Relaxed surfaces of Ni2SnGe (Pmmn)

Miller indices refer to the conventional cell with roughly a = 3.7 Å, b = 5.0 Å, c = 6.5 Å. A slab's termination, or an adsorbate's site, needn't be the most stable one. Unless it was free, the lattice is the bulk crystal's, which may come from another functional.

A (001) slab (4 Ge, 8 Ni and 4 Sn atoms), relaxed in RPBE:
16
Lattice="3.8699 0 0 0 5.1028 0 0 0 26.3326" pbc="T T F"
Sn 2.902 3.827 7.325
Ni 0.967 2.554 8.616
Ni 0.967 5.1 8.616
Ge 2.902 1.276 9.185
Ge 0.967 3.827 10.618
Ni 2.902 0.001 11.319
Ni 2.902 2.551 11.319
Sn 0.967 1.276 12.624
Sn 2.902 3.827 13.709
Ni 0.967 2.552 15.013
Ni 0.967 5.102 15.013
Ge 2.902 1.276 15.715
Ge 0.967 3.827 17.147
Ni 2.902 0.003 17.716
Ni 2.902 2.549 17.716
Sn 0.967 1.276 19.008

A (001) slab with C added as an adsorbate (1 C, 8 Ge, 16 Ni and 8 Sn atoms), relaxed in RPBE with the first 16 atoms held:
33
Lattice="3.8699 5.1028 0 -3.8699 5.1028 0 0 0 26.3326" pbc="T T F"
Sn -0.967 3.827 6.075
Sn 2.902 3.827 6.075
Ni 0.967 2.554 7.366
Ni -2.902 5.1 7.366
Ni 0.967 5.1 7.366
Ni 0.967 7.657 7.366
Ge -0.967 1.276 7.935
Ge -0.967 6.378 7.935
Ge -2.902 3.827 9.368
Ge 0.967 3.827 9.368
Ni -0.967 2.551 10.069
Ni -0.967 5.103 10.069
Ni 2.902 5.103 10.069
Ni -0.967 7.654 10.069
Sn 0.967 1.276 11.374
Sn 0.967 6.378 11.374
Sn -0.981 3.827 12.441
Sn -0.956 8.93 12.479
Ni 0.949 2.548 13.721
Ni 0.949 5.106 13.722
Ni -2.879 5.144 13.75
Ni 0.991 7.613 13.75
Ge 2.917 6.321 14.679
Ge -0.952 6.436 14.68
Ge -2.753 3.828 15.732
Ge 0.543 3.827 15.77
Ni -1.189 2.426 16.773
Ni 3.335 5.099 16.812
Ni -1.188 5.228 16.774
Ni -0.532 7.657 16.813
C 1.998 3.825 17.195
Sn 1.028 1.83 18.117
Sn 1.028 5.823 18.118

A (001) slab with C added as an adsorbate (1 C, 8 Ge, 16 Ni and 8 Sn atoms), relaxed in RPBE with the first 16 atoms held:
33
Lattice="3.8699 5.1028 0 -3.8699 5.1028 0 0 0 26.3326" pbc="T T F"
Sn -0.967 3.827 6.075
Sn 2.902 3.827 6.075
Ni 0.967 2.554 7.366
Ni -2.902 5.1 7.366
Ni 0.967 5.1 7.366
Ni 0.967 7.657 7.366
Ge -0.967 1.276 7.935
Ge -0.967 6.378 7.935
Ge -2.902 3.827 9.368
Ge 0.967 3.827 9.368
Ni -0.967 2.551 10.069
Ni -0.967 5.103 10.069
Ni 2.902 5.103 10.069
Ni -0.967 7.654 10.069
Sn 0.967 1.276 11.374
Sn 0.967 6.378 11.374
Sn -0.967 3.837 12.45
Sn -0.967 8.92 12.45
Ni 0.971 2.55 13.749
Ni -2.899 5.104 13.749
Ni 0.964 5.104 13.749
Ni 0.964 7.653 13.749
Ge -0.967 1.276 14.446
Ge -0.967 6.378 14.547
Ge -2.902 3.827 15.897
Ge 0.967 3.827 15.897
Ni -0.967 2.554 16.487
Ni 2.902 5.1 16.487
Ni -0.967 5.092 16.551
Ni -0.967 7.665 16.551
C -0.967 1.276 17.817
Sn -2.682 6.378 18.182
Sn 0.747 6.378 18.182

A (001) slab with C added as an adsorbate (1 C, 8 Ge, 16 Ni and 8 Sn atoms), relaxed in RPBE with the first 16 atoms held:
33
Lattice="3.8699 5.1028 0 -3.8699 5.1028 0 0 0 26.3326" pbc="T T F"
Sn -0.967 3.827 6.075
Sn 2.902 3.827 6.075
Ni 0.967 2.554 7.366
Ni -2.902 5.1 7.366
Ni 0.967 5.1 7.366
Ni 0.967 7.657 7.366
Ge -0.967 1.276 7.935
Ge -0.967 6.378 7.935
Ge -2.902 3.827 9.368
Ge 0.967 3.827 9.368
Ni -0.967 2.551 10.069
Ni -0.967 5.103 10.069
Ni 2.902 5.103 10.069
Ni -0.967 7.654 10.069
Sn 0.967 1.276 11.374
Sn 0.967 6.378 11.374
Sn -0.988 3.858 12.461
Sn 2.923 3.858 12.461
Ni 0.967 2.536 13.691
Ni 0.967 5.114 13.739
Ni 0.967 7.644 13.667
Ni -2.902 5.076 13.937
Ge -0.981 1.373 14.559
Ge -0.954 6.475 14.559
Ge 0.967 3.894 15.794
Ge 0.967 8.602 15.938
Ni -1.073 5.023 16.441
Ni 3.008 5.023 16.441
Ni -0.803 2.445 16.768
Ni -1.132 7.548 16.768
C 0.967 2.434 17.249
Sn 0.967 6.194 17.794
Sn -2.902 5.603 18.367

A (001) slab (8 Ge, 16 Ni and 8 Sn atoms), relaxed in RPBE with the first 16 atoms held:
32
Lattice="3.8699 5.1028 0 -3.8699 5.1028 0 0 0 26.3326" pbc="T T F"
Sn -0.967 3.827 6.075
Sn 2.902 3.827 6.075
Ni 0.967 2.554 7.366
Ni -2.902 5.1 7.366
Ni 0.967 5.1 7.366
Ni 0.967 7.657 7.366
Ge -0.967 1.276 7.935
Ge -0.967 6.378 7.935
Ge -2.902 3.827 9.368
Ge 0.967 3.827 9.368
Ni -0.967 2.551 10.069
Ni -0.967 5.103 10.069
Ni 2.902 5.103 10.069
Ni -0.967 7.654 10.069
Sn 0.967 1.276 11.374
Sn 0.967 6.378 11.374
Sn -0.968 3.87 12.457
Sn 2.903 3.87 12.457
Ni 0.967 2.561 13.675
Ni 0.967 7.663 13.679
Ni -2.902 5.109 13.858
Ni 0.967 5.11 13.862
Ge -0.966 1.359 14.438
Ge -0.969 6.462 14.438
Ge 0.967 3.686 15.893
Ge 0.967 8.792 15.896
Ni -0.966 5.026 16.316
Ni 2.901 5.026 16.316
Ni -0.97 2.47 16.537
Ni -0.965 7.573 16.537
Sn -2.902 6.17 17.721
Sn 0.967 6.169 17.725
